Relaxed structures from a DFT study of F on O's site in Al2O3 (R-3c)

They can include metastable forms and reference structures, such as a clean host or a free molecule. Learned potentials proposed many of the starting structures, and made any amorphous part.

A periodic cell (Al76FO113, charge +1), relaxed in HSE06:
190
Lattice="4.7529 10.9763 -4.3267 7.1293 -9.6043 -4.3267 -11.8822 -1.372 -4.3267" pbc="T T T"
O -0.729 -1.487 -11.899
O 1.644 0.115 -11.903
O -0.924 1.369 -11.893
Al -0.002 -0.004 -11.054
Al 0.002 -2.742 -10.574
Al -2.38 1.372 -10.568
Al 2.376 1.372 -10.575
O -1.627 -5.343 -9.719
O -3.824 -4.127 -9.746
O 0.925 -4.112 -9.732
O 3.109 -2.859 -9.734
O -1.65 -2.849 -9.736
O -4.027 -1.263 -9.735
O 0.729 -1.259 -9.737
O 5.483 -1.264 -9.736
O -1.456 0.001 -9.733
O 3.298 0.001 -9.738
O -4.029 1.259 -9.732
O 0.728 1.262 -9.735
O 5.477 1.259 -9.735
O -1.648 2.856 -9.731
O 3.103 2.857 -9.734
O -3.833 4.115 -9.731
O 0.921 4.117 -9.735
O -1.648 5.375 -9.733
Al -4.755 -5.487 -8.892
Al 0.02 -5.478 -8.875
Al -2.378 -1.368 -8.894
Al 2.379 -1.373 -8.901
Al 7.13 -1.378 -8.897
Al -4.752 2.743 -8.892
Al 0 2.744 -8.894
Al 4.752 2.743 -8.895
Al -2.377 6.859 -8.892
Al -4.756 -8.238 -8.373
Al -2.373 -4.104 -8.402
Al 2.382 -4.114 -8.413
Al -4.751 0.003 -8.412
Al -0.003 -0.002 -8.415
Al 4.757 -0.004 -8.417
Al 9.506 -0.001 -8.416
Al -2.375 4.115 -8.408
Al 2.377 4.121 -8.416
Al -4.752 8.231 -8.41
O -0.927 -9.6 -7.579
O -3.105 -8.341 -7.573
O -5.478 -6.749 -7.572
O -0.731 -6.748 -7.577
O -3.295 -5.492 -7.582
O 1.457 -5.488 -7.57
O -5.479 -4.23 -7.574
O -0.725 -4.224 -7.564
O 4.032 -4.23 -7.571
O -3.108 -2.63 -7.572
O 1.65 -2.633 -7.572
O 6.409 -2.643 -7.572
O -5.678 -1.369 -7.572
O -0.923 -1.371 -7.571
O 3.835 -1.376 -7.577
O 8.586 -1.38 -7.578
O -3.106 -0.11 -7.571
O 1.648 -0.115 -7.577
O 6.403 -0.117 -7.572
O -5.491 1.484 -7.572
O -0.723 1.483 -7.566
O 4.024 1.485 -7.57
O 8.776 1.48 -7.569
O -3.301 2.743 -7.57
O 1.457 2.746 -7.57
O 6.204 2.744 -7.567
O -5.485 4.002 -7.565
O -0.722 4.003 -7.563
O 4.019 4.005 -7.56
O 8.774 4.001 -7.565
O -7.861 5.591 -7.571
O -3.101 5.598 -7.567
O 1.65 5.599 -7.566
O -5.676 6.859 -7.571
O -0.919 6.86 -7.569
O -3.105 8.12 -7.572
Al 2.372 1.368 -6.77
Al -7.132 -6.861 -6.725
Al -2.375 -6.858 -6.726
Al 2.371 -6.865 -6.727
Al -4.755 -2.744 -6.729
Al -0.001 -2.74 -6.729
Al 4.759 -2.743 -6.732
Al 9.507 -2.728 -6.731
Al -7.137 1.363 -6.736
Al -2.379 1.373 -6.731
Al 7.128 1.368 -6.731
Al -4.75 5.49 -6.727
Al 0.001 5.492 -6.732
Al 4.759 5.498 -6.739
Al -2.379 9.604 -6.734
Al -2.38 -1.37 -6.25
Al 2.378 -1.389 -6.263
Al 7.134 -1.375 -6.253
Al 0 2.737 -6.251
Al 2.375 6.884 -6.267
Al 2.372 -9.607 -6.249
Al -4.754 -5.486 -6.247
Al 0 -5.484 -6.242
Al 4.722 -5.472 -6.245
Al -7.134 -1.379 -6.247
Al -4.759 2.742 -6.248
Al 4.756 2.743 -6.249
Al -9.469 2.824 -6.172
Al -2.373 6.857 -6.248
Al 7.133 6.861 -6.246
O 3.097 -8.122 -5.405
O 0.915 -6.86 -5.406
O 5.647 -6.849 -5.384
O -1.65 -5.599 -5.408
O 3.093 -5.599 -5.404
O 7.865 -5.615 -5.435
O -8.777 -4.003 -5.407
O -4.025 -4.004 -5.409
O 0.728 -4.001 -5.406
O 5.482 -4.01 -5.408
O -6.21 -2.746 -5.409
O -1.456 -2.738 -5.409
O 3.302 -2.749 -5.41
O -8.783 -1.481 -5.411
O -4.03 -1.482 -5.41
O 0.731 -1.481 -5.41
O 5.49 -1.494 -5.411
O -6.418 0.116 -5.413
O -1.652 0.114 -5.406
O 3.127 0.094 -5.432
O -8.619 1.378 -5.436
O -3.838 1.372 -5.407
O 0.933 1.364 -5.399
O 5.671 1.37 -5.408
O -6.42 2.634 -5.415
O -1.646 2.629 -5.405
O 3.087 2.632 -5.382
O -4.027 4.225 -5.406
O 0.749 4.201 -5.38
O 5.469 4.228 -5.396
O -1.444 5.477 -5.404
O 3.315 5.524 -5.424
O 0.738 6.734 -5.401
O 5.486 6.751 -5.405
O 3.106 8.351 -5.412
O 0.92 9.601 -5.409
Al 4.736 -8.241 -4.552
Al -2.376 -4.111 -4.574
Al 2.373 -4.114 -4.562
Al -9.513 -0.004 -4.565
Al -4.76 -0.001 -4.569
Al -0.011 -0.008 -4.569
Al 4.783 -0.018 -4.571
Al -2.38 4.109 -4.569
Al 2.427 4.189 -4.644
Al 4.754 8.235 -4.568
Al 2.418 1.262 -4.17
Al 2.372 -6.86 -4.082
Al 4.752 -2.751 -4.085
Al -4.756 -2.742 -4.088
Al 0.002 -2.742 -4.089
Al -7.13 1.374 -4.085
Al -2.387 1.37 -4.089
Al -0.003 5.476 -4.081
Al 4.768 5.497 -4.084
O -0.921 -4.11 -3.251
O 1.46 0.001 -3.251
O 4.006 1.258 -3.254
O 3.777 4.094 -3.253
O 1.649 -5.376 -3.242
O 3.832 -4.119 -3.243
O -3.106 -2.852 -3.246
O 1.649 -2.855 -3.244
O -5.485 -1.258 -3.248
O -0.727 -1.254 -3.246
O 4.026 -1.261 -3.25
O -3.302 0.002 -3.245
O -5.485 1.261 -3.248
O -0.732 1.266 -3.239
F 1.585 2.747 -3.245
O -3.105 2.856 -3.239
O -0.913 4.098 -3.236
O 1.657 5.318 -3.237
Al -2.381 -1.364 -2.405
Al 2.378 -1.379 -2.399
Al -0.117 2.726 -2.32
Al -0.004 -0.012 -1.922
O 0.922 -1.371 -1.083
O -1.652 -0.106 -1.081
O 0.713 1.49 -1.091

A periodic cell (Al76FO113, charge -1), relaxed in HSE06:
190
Lattice="4.7529 10.9763 -4.3267 7.1293 -9.6043 -4.3267 -11.8822 -1.372 -4.3267" pbc="T T T"
O -0.721 -1.492 -11.893
O 1.645 0.098 -11.9
O -0.918 1.359 -11.897
Al -0.001 -0.005 -11.055
Al 0.012 -2.749 -10.563
Al -2.375 1.37 -10.575
Al 2.371 1.372 -10.58
O 3.119 -2.798 -9.762
O -1.622 -5.382 -9.725
O -3.817 -4.118 -9.732
O 0.956 -4.103 -9.709
O -1.634 -2.858 -9.725
O -4.018 -1.263 -9.729
O 5.491 -1.253 -9.736
O 0.728 -1.244 -9.742
O -1.455 -0.001 -9.724
O 3.305 0.018 -9.741
O -4.023 1.253 -9.731
O 0.723 1.263 -9.731
O 5.48 1.269 -9.74
O 3.086 2.849 -9.72
O -1.649 2.852 -9.722
O -3.834 4.113 -9.725
O 0.899 4.114 -9.736
O -1.65 5.373 -9.727
Al -4.751 -5.488 -8.895
Al -2.372 -1.378 -8.887
Al 7.143 -1.366 -8.895
Al 2.373 -1.31 -8.895
Al -4.753 2.735 -8.897
Al -0.007 2.743 -8.886
Al 4.76 2.761 -8.903
Al -2.379 6.859 -8.9
Al 0.07 -5.561 -8.846
Al 2.473 -3.973 -8.471
Al -4.773 -8.241 -8.419
Al -2.355 -4.135 -8.411
Al -4.749 -0.006 -8.422
Al -0.007 0.008 -8.408
Al 4.769 0.017 -8.416
Al 9.514 -0.002 -8.41
Al -2.378 4.114 -8.413
Al 2.373 4.118 -8.413
Al -4.749 8.228 -8.417
O 4.182 -4.14 -7.666
O -0.938 -9.619 -7.579
O -3.145 -8.375 -7.565
O -5.491 -6.751 -7.573
O -0.879 -6.826 -7.59
O -3.319 -5.485 -7.568
O -5.485 -4.224 -7.572
O -3.1 -2.638 -7.573
O 6.44 -2.613 -7.571
O 1.643 -2.529 -7.608
O -5.674 -1.377 -7.581
O -0.921 -1.367 -7.565
O 8.606 -1.372 -7.565
O 3.846 -1.342 -7.571
O -3.107 -0.112 -7.566
O 1.65 -0.066 -7.579
O 6.416 -0.103 -7.576
O -5.477 1.473 -7.59
O -0.734 1.487 -7.562
O 4.03 1.493 -7.573
O -3.301 2.746 -7.562
O 1.448 2.755 -7.567
O 6.208 2.755 -7.578
O -5.482 4.001 -7.569
O -0.731 4.004 -7.566
O 4.023 4.012 -7.577
O -7.844 5.593 -7.563
O -3.102 5.603 -7.572
O 1.643 5.599 -7.57
O -5.67 6.858 -7.571
O -0.918 6.861 -7.578
O -3.095 8.126 -7.579
O -0.719 -4.225 -7.547
O 8.793 1.462 -7.549
O 8.792 3.975 -7.532
Al 2.119 -6.691 -7.072
F 2.126 -4.78 -6.977
Al -7.132 1.352 -6.753
Al -7.142 -6.867 -6.735
Al -2.445 -6.887 -6.728
Al 9.522 -2.751 -6.72
Al -4.751 -2.745 -6.736
Al 0.01 -2.738 -6.717
Al 4.79 -2.72 -6.734
Al -2.384 1.373 -6.718
Al 2.381 1.391 -6.731
Al 7.135 1.384 -6.741
Al -4.752 5.487 -6.746
Al 0.003 5.489 -6.729
Al 4.763 5.488 -6.737
Al -2.365 9.614 -6.736
Al -4.77 -5.481 -6.253
Al -0.076 -5.515 -6.271
Al -7.136 -1.385 -6.259
Al 2.38 -1.36 -6.257
Al 7.152 -1.368 -6.251
Al 4.761 2.746 -6.262
Al -2.356 6.875 -6.262
Al 7.13 6.856 -6.259
Al 2.393 -9.555 -6.235
Al 4.729 -5.498 -6.229
Al -2.381 -1.369 -6.247
Al -9.495 2.742 -6.239
Al -4.765 2.748 -6.249
Al -0.005 2.748 -6.243
Al 2.383 6.859 -6.247
O -6.44 2.575 -5.485
O 3.122 -8.161 -5.355
O 5.684 -6.873 -5.412
O 0.921 -6.837 -5.432
O -1.686 -5.604 -5.402
O 7.863 -5.604 -5.403
O -8.784 -4.005 -5.401
O -4.031 -4.003 -5.408
O 0.664 -3.993 -5.359
O 5.496 -3.995 -5.41
O -6.212 -2.752 -5.418
O -1.474 -2.73 -5.399
O 3.3 -2.742 -5.418
O -8.786 -1.493 -5.416
O -4.032 -1.484 -5.413
O 0.726 -1.471 -5.41
O 5.492 -1.478 -5.414
O -6.415 0.084 -5.423
O -1.661 0.12 -5.406
O 3.102 0.117 -5.411
O -8.606 1.34 -5.428
O -3.848 1.379 -5.4
O 0.915 1.377 -5.404
O 5.676 1.369 -5.418
O -1.657 2.64 -5.4
O 3.106 2.633 -5.416
O 0.734 4.228 -5.406
O 5.48 4.225 -5.407
O -4.015 4.257 -5.408
O -1.427 5.496 -5.435
O 3.299 5.485 -5.406
O 5.482 6.747 -5.404
O 0.74 6.752 -5.406
O 3.108 8.34 -5.404
O 0.926 9.604 -5.411
O 3.235 -5.6 -5.224
Al 4.745 -8.241 -4.562
Al -2.384 -4.109 -4.562
Al 2.371 -4.133 -4.579
Al -9.522 -0.014 -4.571
Al -4.774 -0.012 -4.564
Al -0.015 0.005 -4.566
Al 4.754 0 -4.576
Al -2.354 4.142 -4.563
Al 2.38 4.112 -4.563
Al 4.754 8.228 -4.562
Al 2.417 -6.867 -4.16
Al 4.747 -2.752 -4.089
Al -4.755 -2.744 -4.09
Al -0.007 -2.749 -4.08
Al -7.169 1.362 -4.1
Al -2.405 1.396 -4.067
Al 2.369 1.368 -4.091
Al 0.009 5.49 -4.08
Al 4.751 5.481 -4.09
O 4.021 -1.261 -3.253
O -5.511 1.203 -3.264
O 4.021 1.25 -3.262
O -3.166 2.904 -3.251
O 3.825 4.106 -3.26
O 1.649 -5.38 -3.239
O -0.934 -4.115 -3.231
O 3.839 -4.087 -3.201
O -3.109 -2.855 -3.244
O 1.645 -2.851 -3.242
O -5.478 -1.276 -3.249
O -0.735 -1.26 -3.243
O -3.3 0.006 -3.244
O 1.447 0 -3.247
O -0.744 1.263 -3.245
O 1.648 2.851 -3.248
O -0.904 4.1 -3.248
O 1.656 5.375 -3.238
Al -2.387 -1.369 -2.399
Al 2.37 -1.376 -2.407
Al 0.002 2.74 -2.402
Al -0.007 -0.007 -1.924
O 0.917 -1.376 -1.082
O -1.643 -0.121 -1.076
O 0.722 1.472 -1.088

A periodic cell (Al76FO113, charge +1), relaxed in DD-r2SCAN (32.2% exact exchange):
190
Lattice="4.7188 10.8976 -4.2966 7.0782 -9.5354 -4.2966 -11.797 -1.3622 -4.2966" pbc="T T T"
O -0.724 -1.476 -11.817
O 1.632 0.113 -11.821
O -0.917 1.359 -11.811
Al -0.002 -0.004 -10.977
Al 0.002 -2.723 -10.501
Al -2.363 1.362 -10.496
Al 2.359 1.362 -10.503
O -1.615 -5.306 -9.652
O -3.797 -4.098 -9.679
O 0.918 -4.083 -9.665
O -1.638 -2.828 -9.669
O 3.087 -2.837 -9.667
O -3.998 -1.255 -9.668
O 0.724 -1.251 -9.67
O 5.444 -1.256 -9.669
O -1.446 0.001 -9.666
O 3.274 0.001 -9.67
O -4 1.25 -9.665
O 0.723 1.253 -9.667
O 5.439 1.251 -9.668
O -1.636 2.835 -9.664
O 3.082 2.836 -9.667
O -3.806 4.086 -9.664
O 0.914 4.088 -9.668
O -1.636 5.337 -9.666
Al -4.72 -5.448 -8.831
Al 0.02 -5.439 -8.814
Al -2.361 -1.358 -8.831
Al 2.362 -1.364 -8.839
Al 7.079 -1.368 -8.835
Al -4.718 2.723 -8.83
Al 0 2.725 -8.832
Al 4.718 2.724 -8.832
Al -2.36 6.809 -8.83
Al 2.364 -4.084 -8.355
Al -4.717 0.003 -8.355
Al -0.003 -0.002 -8.358
Al 4.723 -0.003 -8.359
Al 9.438 -0.001 -8.358
Al -2.358 4.086 -8.351
Al 2.36 4.091 -8.359
Al -4.718 8.171 -8.353
Al -4.721 -8.179 -8.318
Al -2.356 -4.074 -8.345
O -0.919 -9.531 -7.527
O -3.082 -8.281 -7.521
O -5.439 -6.701 -7.52
O -0.726 -6.7 -7.525
O -3.271 -5.453 -7.53
O 1.448 -5.448 -7.518
O -5.44 -4.198 -7.522
O -0.72 -4.194 -7.512
O 4.002 -4.199 -7.519
O -3.086 -2.612 -7.52
O 1.638 -2.615 -7.52
O 6.363 -2.624 -7.519
O -5.637 -1.359 -7.52
O -0.915 -1.361 -7.519
O 3.808 -1.366 -7.524
O 8.525 -1.37 -7.525
O -3.084 -0.109 -7.519
O 1.636 -0.113 -7.524
O 6.356 -0.116 -7.519
O -5.452 1.473 -7.52
O -0.719 1.472 -7.514
O 3.995 1.474 -7.517
O 8.713 1.468 -7.517
O -3.276 2.723 -7.518
O 1.447 2.726 -7.517
O 6.16 2.724 -7.515
O -5.447 3.974 -7.513
O -0.717 3.975 -7.511
O 3.99 3.977 -7.507
O 8.711 3.973 -7.513
O -7.805 5.55 -7.519
O -3.08 5.557 -7.515
O 1.638 5.558 -7.514
O -5.634 6.809 -7.519
O -0.912 6.811 -7.516
O -3.083 8.062 -7.52
Al -7.081 -6.812 -6.678
Al -2.357 -6.809 -6.679
Al 2.354 -6.816 -6.68
Al -4.721 -2.724 -6.682
Al -0.001 -2.721 -6.682
Al 4.724 -2.723 -6.685
Al 9.439 -2.709 -6.684
Al -7.085 1.353 -6.689
Al -2.362 1.363 -6.684
Al 2.356 1.358 -6.721
Al 7.077 1.359 -6.683
Al -4.716 5.45 -6.68
Al 0.001 5.452 -6.685
Al 4.725 5.459 -6.692
Al -2.362 9.535 -6.687
Al 2.356 -9.538 -6.207
Al -4.72 -5.447 -6.205
Al 0 -5.445 -6.2
Al 4.69 -5.434 -6.203
Al -7.083 -1.369 -6.205
Al -2.363 -1.36 -6.208
Al 2.361 -1.379 -6.22
Al 7.083 -1.365 -6.211
Al -4.725 2.723 -6.206
Al -0.001 2.718 -6.209
Al 4.722 2.723 -6.207
Al -2.356 6.808 -6.206
Al 2.358 6.834 -6.225
Al 7.082 6.811 -6.204
Al -9.4 2.802 -6.131
O 3.076 -8.064 -5.368
O 0.908 -6.81 -5.368
O -1.638 -5.558 -5.371
O 3.072 -5.558 -5.367
O 7.809 -5.574 -5.398
O -8.714 -3.975 -5.37
O -3.995 -3.976 -5.372
O 0.723 -3.973 -5.369
O 5.444 -3.982 -5.371
O -6.166 -2.726 -5.372
O -1.446 -2.719 -5.371
O 3.277 -2.729 -5.373
O -8.719 -1.47 -5.374
O -4.001 -1.471 -5.373
O 0.727 -1.469 -5.372
O 5.451 -1.482 -5.374
O -6.371 0.114 -5.376
O -1.64 0.112 -5.369
O 3.104 0.094 -5.393
O -8.558 1.367 -5.399
O -3.811 1.363 -5.37
O 0.926 1.356 -5.361
O 5.629 1.36 -5.371
O -6.374 2.616 -5.379
O -1.635 2.611 -5.368
O -3.998 4.194 -5.368
O 5.43 4.197 -5.359
O -1.435 5.438 -5.367
O 3.291 5.484 -5.386
O 0.733 6.686 -5.364
O 5.448 6.703 -5.368
O 3.085 8.29 -5.374
O 0.913 9.532 -5.372
O 5.608 -6.801 -5.348
O 3.065 2.614 -5.344
O 0.744 4.17 -5.343
Al 2.409 4.158 -4.61
Al 4.703 -8.181 -4.521
Al -2.359 -4.082 -4.541
Al 2.356 -4.084 -4.53
Al -9.444 -0.004 -4.533
Al -4.726 -0.001 -4.536
Al -0.011 -0.007 -4.537
Al 4.748 -0.017 -4.538
Al -2.363 4.079 -4.537
Al 4.72 8.176 -4.535
Al 2.356 -6.811 -4.055
Al -4.722 -2.722 -4.06
Al 0.002 -2.723 -4.061
Al 4.718 -2.731 -4.058
Al 2.4 1.256 -4.14
Al -7.078 1.364 -4.057
Al -2.37 1.36 -4.062
Al -0.003 5.437 -4.054
Al 4.734 5.457 -4.057
O 1.637 -5.339 -3.22
O -0.914 -4.081 -3.229
O 3.805 -4.089 -3.221
O -3.084 -2.831 -3.224
O 1.637 -2.834 -3.222
O 3.996 -1.252 -3.227
O -5.446 -1.25 -3.226
O -0.722 -1.246 -3.223
O -3.277 0.002 -3.223
O 1.451 0.002 -3.228
O -5.446 1.253 -3.225
O -0.726 1.258 -3.218
O 3.976 1.251 -3.232
F 1.575 2.728 -3.222
O -3.083 2.835 -3.217
O -0.905 4.068 -3.214
O 3.751 4.064 -3.231
O 1.645 5.28 -3.214
Al -2.364 -1.355 -2.388
Al 2.362 -1.369 -2.382
Al -0.113 2.707 -2.306
Al -0.004 -0.012 -1.909
O 0.914 -1.361 -1.076
O -1.639 -0.105 -1.074
O 0.71 1.479 -1.085

A periodic cell (Al76FO113, charge -1), relaxed in DD-r2SCAN (32.2% exact exchange):
190
Lattice="4.7188 10.8976 -4.2966 7.0782 -9.5354 -4.2966 -11.797 -1.3622 -4.2966" pbc="T T T"
O -0.717 -1.481 -11.811
O 1.633 0.097 -11.816
O -0.911 1.349 -11.814
Al -0.001 -0.005 -10.977
Al 0.011 -2.729 -10.489
Al -2.358 1.36 -10.501
Al 2.354 1.363 -10.508
O -1.611 -5.343 -9.658
O -3.791 -4.088 -9.665
O -1.623 -2.837 -9.658
O 3.096 -2.779 -9.693
O -3.99 -1.254 -9.661
O 0.723 -1.237 -9.674
O 5.451 -1.243 -9.668
O -1.445 0 -9.656
O 3.28 0.018 -9.673
O -3.994 1.245 -9.663
O 0.718 1.254 -9.663
O 5.44 1.262 -9.673
O -1.637 2.832 -9.654
O 3.065 2.829 -9.653
O -3.807 4.085 -9.657
O 0.891 4.085 -9.668
O -1.638 5.336 -9.659
O 0.947 -4.075 -9.64
Al 0.066 -5.521 -8.784
Al -4.717 -5.448 -8.832
Al -2.355 -1.368 -8.824
Al 7.091 -1.355 -8.833
Al 2.357 -1.303 -8.832
Al -4.719 2.716 -8.835
Al -0.007 2.723 -8.823
Al 4.727 2.744 -8.842
Al -2.362 6.81 -8.837
Al -4.738 -8.182 -8.361
Al -2.34 -4.104 -8.354
Al 2.453 -3.948 -8.409
Al -4.715 -0.006 -8.364
Al -0.007 0.008 -8.35
Al 4.734 0.018 -8.359
Al 9.445 -0.001 -8.352
Al -2.361 4.085 -8.355
Al 2.355 4.089 -8.355
Al -4.716 8.169 -8.358
O 4.155 -4.108 -7.615
O 1.631 -2.515 -7.554
O -0.931 -9.55 -7.527
O -3.123 -8.314 -7.512
O -0.877 -6.778 -7.54
O -5.452 -6.703 -7.52
O -3.295 -5.445 -7.515
O -5.447 -4.192 -7.519
O -0.718 -4.193 -7.496
O -3.079 -2.619 -7.52
O 6.394 -2.594 -7.518
O -5.633 -1.367 -7.528
O -0.915 -1.357 -7.512
O 8.544 -1.361 -7.512
O 3.819 -1.332 -7.518
O -3.085 -0.11 -7.513
O 1.637 -0.066 -7.525
O 6.369 -0.101 -7.523
O -5.439 1.462 -7.537
O -0.73 1.476 -7.509
O 4 1.483 -7.521
O 8.73 1.451 -7.496
O -3.277 2.726 -7.509
O 1.439 2.735 -7.514
O 6.164 2.736 -7.526
O 8.729 3.947 -7.477
O -5.444 3.974 -7.516
O -0.726 3.976 -7.514
O 3.994 3.984 -7.526
O -7.789 5.553 -7.51
O -3.081 5.563 -7.519
O 1.631 5.559 -7.518
O -5.629 6.809 -7.518
O -0.911 6.813 -7.525
O -3.074 8.069 -7.526
Al 2.105 -6.637 -7.012
F 2.129 -4.747 -6.921
Al -7.09 -6.817 -6.687
Al -2.429 -6.837 -6.68
Al -4.718 -2.724 -6.688
Al 0.009 -2.719 -6.67
Al 4.756 -2.7 -6.687
Al 9.453 -2.731 -6.672
Al -7.082 1.343 -6.705
Al -2.367 1.364 -6.67
Al 2.364 1.38 -6.684
Al 7.084 1.375 -6.693
Al -4.718 5.448 -6.696
Al 4.728 5.449 -6.69
Al 0.003 5.451 -6.681
Al -2.349 9.545 -6.689
Al 2.374 -9.485 -6.194
Al -0.076 -5.474 -6.234
Al 4.698 -5.457 -6.186
Al -4.736 -5.441 -6.21
Al -7.085 -1.374 -6.216
Al -2.364 -1.358 -6.204
Al 2.362 -1.351 -6.214
Al 7.1 -1.357 -6.208
Al -9.428 2.723 -6.197
Al -4.732 2.729 -6.207
Al -0.006 2.729 -6.2
Al 4.727 2.727 -6.22
Al -2.34 6.826 -6.219
Al 2.365 6.81 -6.205
Al 7.079 6.807 -6.216
O 0.917 -6.784 -5.398
O 5.644 -6.824 -5.375
O -1.673 -5.563 -5.366
O 7.807 -5.562 -5.365
O -8.721 -3.976 -5.363
O -4.002 -3.974 -5.37
O 5.457 -3.966 -5.373
O -6.169 -2.731 -5.38
O -1.464 -2.71 -5.362
O 3.275 -2.723 -5.381
O -8.722 -1.481 -5.379
O -4.003 -1.472 -5.375
O 0.72 -1.46 -5.372
O 5.453 -1.466 -5.376
O -6.368 0.084 -5.384
O -1.65 0.119 -5.368
O 3.08 0.115 -5.374
O -8.546 1.33 -5.391
O -3.821 1.37 -5.362
O 0.907 1.368 -5.366
O 5.634 1.36 -5.38
O -6.395 2.558 -5.446
O -1.646 2.622 -5.361
O 3.084 2.616 -5.379
O -3.987 4.226 -5.369
O 0.729 4.198 -5.368
O 5.441 4.195 -5.37
O 3.274 5.447 -5.369
O -1.418 5.457 -5.398
O 0.735 6.705 -5.369
O 5.443 6.7 -5.366
O 3.086 8.28 -5.367
O 0.918 9.536 -5.374
O 3.1 -8.102 -5.318
O 0.661 -3.967 -5.325
O 3.217 -5.561 -5.183
Al 4.711 -8.181 -4.53
Al -2.367 -4.08 -4.53
Al 2.354 -4.104 -4.547
Al -9.454 -0.013 -4.538
Al -4.74 -0.01 -4.531
Al -0.016 0.005 -4.533
Al 4.72 0 -4.543
Al -2.337 4.114 -4.53
Al 2.362 4.083 -4.53
Al 4.72 8.17 -4.529
Al 2.401 -6.817 -4.128
Al -4.721 -2.723 -4.062
Al -0.007 -2.729 -4.053
Al 4.712 -2.732 -4.061
Al -7.117 1.353 -4.072
Al 2.352 1.359 -4.063
Al 4.717 5.443 -4.062
Al 0.008 5.452 -4.053
Al -2.389 1.388 -4.039
O 1.637 -5.342 -3.216
O -0.927 -4.085 -3.209
O 3.812 -4.056 -3.178
O -3.087 -2.833 -3.222
O 1.632 -2.83 -3.22
O -5.44 -1.265 -3.226
O -0.731 -1.251 -3.221
O 3.991 -1.252 -3.23
O -3.276 0.007 -3.222
O 1.437 0 -3.224
O -5.471 1.201 -3.24
O 3.992 1.242 -3.239
O -0.74 1.255 -3.222
O 1.636 2.83 -3.226
O -3.146 2.885 -3.227
O -0.896 4.07 -3.225
O 3.798 4.077 -3.237
O 1.644 5.338 -3.216
Al -2.37 -1.358 -2.382
Al 2.353 -1.366 -2.389
Al 0.003 2.721 -2.385
Al -0.007 -0.006 -1.911
O 0.909 -1.366 -1.074
O -1.631 -0.119 -1.068
O 0.718 1.461 -1.081
